Relaxed crystal structures

V6OsPd (Pm-3), relaxed in r2SCAN:
{"group": "Pm-3", "cell": {"a": 4.766}, "sites": [["V", "6f", 0.2471, 0, 0.5], ["Os", "1a", 0, 0, 0], ["Pd", "1b", 0.5, 0.5, 0.5]]}

TaV2Os (Fm-3m), relaxed in r2SCAN:
{"group": "Fm-3m", "cell": {"a": 6.119}, "sites": [["V", "8c", 0.25, 0.25, 0.25], ["Os", "4a", 0, 0, 0], ["Ta", "4b", 0.5, 0.5, 0.5]]}

TaV2Os (F-43m), relaxed in r2SCAN:
{"group": "F-43m", "cell": {"a": 6.147}, "sites": [["Os", "4a", 0, 0, 0], ["V", "4b", 0.5, 0.5, 0.5], ["Ta", "4c", 0.25, 0.25, 0.25], ["V", "4d", 0.75, 0.75, 0.75]]}

TaVOs (P-3m1), relaxed in r2SCAN:
{"group": "P-3m1", "cell": {"a": 4.397, "c": 5.378}, "sites": [["V", "1a", 0, 0, 0], ["V", "1b", 0, 0, 0.5], ["Ta", "2d", "1/3", "2/3", 0.1653], ["Os", "2d", "1/3", "2/3", 0.6629]]}

V2WOs (Fm-3m), relaxed in r2SCAN:
{"group": "Fm-3m", "cell": {"a": 6.062}, "sites": [["V", "8c", 0.25, 0.25, 0.25], ["Os", "4a", 0, 0, 0], ["W", "4b", 0.5, 0.5, 0.5]]}

LiV3Os4 (Im-3m), relaxed in r2SCAN:
{"group": "Im-3m", "cell": {"a": 5.949}, "sites": [["Li", "2a", 0, 0, 0], ["V", "6b", 0, 0.5, 0.5], ["Os", "8c", 0.25, 0.25, 0.25]]}

TaVOs (P3m1), relaxed in r2SCAN:
{"group": "P3m1", "cell": {"a": 4.397, "c": 5.386}, "sites": [["V", "1a", 0, 0, 0.013], ["V", "1b", "1/3", "2/3", 0.1664], ["Os", "1c", "2/3", "1/3", 0.3381], ["Ta", "1a", 0, 0, 0.5035], ["Os", "1b", "1/3", "2/3", 0.676], ["Ta", "1c", "2/3", "1/3", 0.8492]]}

Ta2V3Os (R-3m), relaxed in r2SCAN:
{"group": "R-3m", "cell": {"a": 5.038, "c": 12.368}, "sites": [["Os", "3a", 0, 0, 0], ["V", "9d", 0.5, 0, 0.5], ["Ta", "6c", 0, 0, 0.374]]}

Hf2V3Os (R-3m), relaxed in r2SCAN:
{"group": "R-3m", "cell": {"a": 5.175, "c": 12.531}, "sites": [["Os", "3a", 0, 0, 0], ["V", "9d", 0.5, 0, 0.5], ["Hf", "6c", 0, 0, 0.3749]]}

LuVOs (Imma), relaxed in r2SCAN:
{"group": "Imma", "cell": {"a": 5.462, "b": 5.281, "c": 7.161}, "sites": [["Lu", "4e", 0, 0.25, 0.1207], ["V", "4b", 0, 0, 0.5], ["Os", "4d", 0.25, 0.25, 0.75]]}

Pa2V3Os (R-3m), relaxed in r2SCAN:
{"group": "R-3m", "cell": {"a": 5.257, "c": 13.048}, "sites": [["Os", "3a", 0, 0, 0], ["V", "9d", 0.5, 0, 0.5], ["Pa", "6c", 0, 0, 0.3751]]}

Zr2V3Os (R-3m), relaxed in r2SCAN:
{"group": "R-3m", "cell": {"a": 5.239, "c": 12.504}, "sites": [["Os", "3a", 0, 0, 0], ["V", "9d", 0.5, 0, 0.5], ["Zr", "6c", 0, 0, 0.3746]]}
